Relaxed structures: Im-3m W(110) on P63mc BeO(11-20)

6 cells of W(110) on 2 of BeO(11-20), with [1-10] along [0001]; the film is strained by −1.7% and −2.3% in the plane and +1.7% along its normal. The learned potential PET-MAD placed the film on the substrate, for up to three pairs of terminations. DFT then relaxed up to 6 Å on each side of the interface, with the rest of the substrate held and the rest of the film rigid, and the same atoms of each slab alone.

The interface (Be48O48W36), relaxed in r2SCAN+rVV10:
132
Lattice="4.3662 0 0 0 9.3139 0 0 0 43.2" pbc="T T F"
O 2.756 0.756 7.539
O 0.573 3.904 7.54
O 2.756 5.413 7.539
O 0.573 8.561 7.54
Be 4.259 0.61 7.72
Be 2.075 4.052 7.72
Be 4.259 5.266 7.72
Be 2.075 8.709 7.72
O 0.538 1.551 8.835
Be 2.186 1.57 8.803
Be 0.002 3.09 8.803
O 2.72 3.109 8.834
O 0.538 6.208 8.835
Be 2.186 6.227 8.803
Be 0.002 7.746 8.803
O 2.72 7.766 8.834
O 2.716 0.781 10.192
Be 4.362 0.772 10.208
O 0.533 3.877 10.193
Be 2.179 3.886 10.209
O 2.716 5.438 10.192
Be 4.362 5.429 10.208
O 0.533 8.534 10.193
Be 2.179 8.543 10.209
O 0.533 1.552 11.53
Be 2.183 1.552 11.53
Be 0 3.105 11.53
O 2.716 3.105 11.53
O 0.533 6.209 11.53
Be 2.183 6.209 11.53
Be 0 7.762 11.53
O 2.716 7.762 11.53
Be 0 0.776 12.874
O 2.716 0.776 12.874
O 0.533 3.881 12.874
Be 2.183 3.881 12.874
Be 0 5.433 12.874
O 2.716 5.433 12.874
O 0.533 8.538 12.874
Be 2.183 8.538 12.874
O 0.533 1.552 14.219
Be 2.183 1.552 14.219
Be 0 3.105 14.219
O 2.716 3.105 14.219
O 0.533 6.209 14.219
Be 2.183 6.209 14.219
Be 0 7.762 14.219
O 2.716 7.762 14.219
Be 0 0.776 15.563
O 2.716 0.776 15.563
O 0.533 3.881 15.563
Be 2.183 3.881 15.563
Be 0 5.433 15.563
O 2.716 5.433 15.563
O 0.533 8.538 15.563
Be 2.183 8.538 15.563
O 0.533 1.552 16.907
Be 2.183 1.552 16.907
Be 0 3.105 16.907
O 2.716 3.105 16.907
O 0.533 6.209 16.907
Be 2.183 6.209 16.907
Be 0 7.762 16.907
O 2.716 7.762 16.907
O 2.717 0.778 18.236
Be 4.364 0.782 18.234
O 0.534 8.536 18.236
Be 2.181 8.532 18.234
O 0.533 3.884 18.269
Be 2.184 3.886 18.266
Be 0.001 5.428 18.266
O 2.716 5.43 18.269
O 0.535 1.584 19.562
Be 2.181 1.58 19.557
O 2.714 3.133 19.626
Be 4.363 3.13 19.624
O 0.531 6.181 19.627
Be 2.18 6.184 19.624
O 2.718 7.73 19.562
Be 4.365 7.734 19.557
O 2.732 0.741 20.839
Be 4.357 0.755 20.85
O 0.549 8.572 20.839
Be 2.174 8.559 20.85
O 0.534 3.88 21.059
Be 2.181 3.862 21.053
O 2.717 5.434 21.059
Be 4.363 5.451 21.053
Be 2.145 1.431 22.141
Be 4.328 7.882 22.141
O 0.573 1.433 22.169
O 2.748 2.869 22.234
O 0.565 6.445 22.234
O 2.757 7.88 22.169
Be 4.328 2.92 22.273
Be 2.145 6.394 22.273
W 0.603 0.804 24.287
W 2.786 8.509 24.287
W 2.835 2.467 24.438
W 0.652 6.846 24.438
W 0.647 3.928 24.663
W 2.83 5.385 24.663
W 2.812 0.773 26.633
W 0.628 8.539 26.633
W 0.64 2.293 26.704
W 2.823 7.019 26.704
W 2.838 3.871 26.809
W 0.655 5.442 26.809
W 0.634 0.773 28.967
W 2.823 2.306 28.985
W 0.64 3.878 29.02
W 2.823 5.435 29.02
W 0.64 7.007 28.985
W 2.817 8.54 28.967
W 2.821 0.775 31.26
W 0.638 2.328 31.26
W 2.821 3.88 31.26
W 0.638 5.432 31.26
W 2.821 6.985 31.26
W 0.638 8.537 31.26
W 0.637 0.774 33.519
W 2.821 2.326 33.519
W 0.637 3.878 33.519
W 2.821 5.431 33.519
W 0.637 6.983 33.519
W 2.821 8.535 33.519
W 2.818 0.773 35.711
W 0.635 2.325 35.711
W 2.818 3.877 35.711
W 0.635 5.43 35.711
W 2.818 6.982 35.711
W 0.635 8.534 35.711

The strained slab of Im-3m W(110) alone (W36), relaxed in r2SCAN+rVV10:
36
Lattice="4.3662 0 0 0 9.3139 0 0 0 25.6" pbc="T T F"
W 0.632 0.773 7.176
W 2.815 2.326 7.176
W 0.632 3.878 7.176
W 2.815 5.43 7.176
W 0.632 6.983 7.176
W 2.815 8.535 7.176
W 2.815 0.776 9.391
W 0.632 2.328 9.391
W 2.815 3.881 9.391
W 0.632 5.433 9.391
W 2.815 6.985 9.391
W 0.632 8.538 9.391
W 0.632 0.777 11.667
W 2.816 2.329 11.667
W 0.632 3.881 11.667
W 2.816 5.434 11.667
W 0.632 6.986 11.667
W 2.816 8.538 11.667
W 2.816 0.778 13.937
W 0.633 2.33 13.937
W 2.816 3.882 13.937
W 0.633 5.435 13.937
W 2.816 6.987 13.937
W 0.633 8.539 13.937
W 0.632 0.776 16.196
W 2.815 2.328 16.196
W 0.632 3.881 16.196
W 2.815 5.433 16.196
W 0.632 6.985 16.196
W 2.815 8.537 16.196
W 2.813 0.775 18.388
W 0.63 2.327 18.388
W 2.813 3.879 18.388
W 0.63 5.432 18.388
W 2.813 6.984 18.388
W 0.63 8.536 18.388
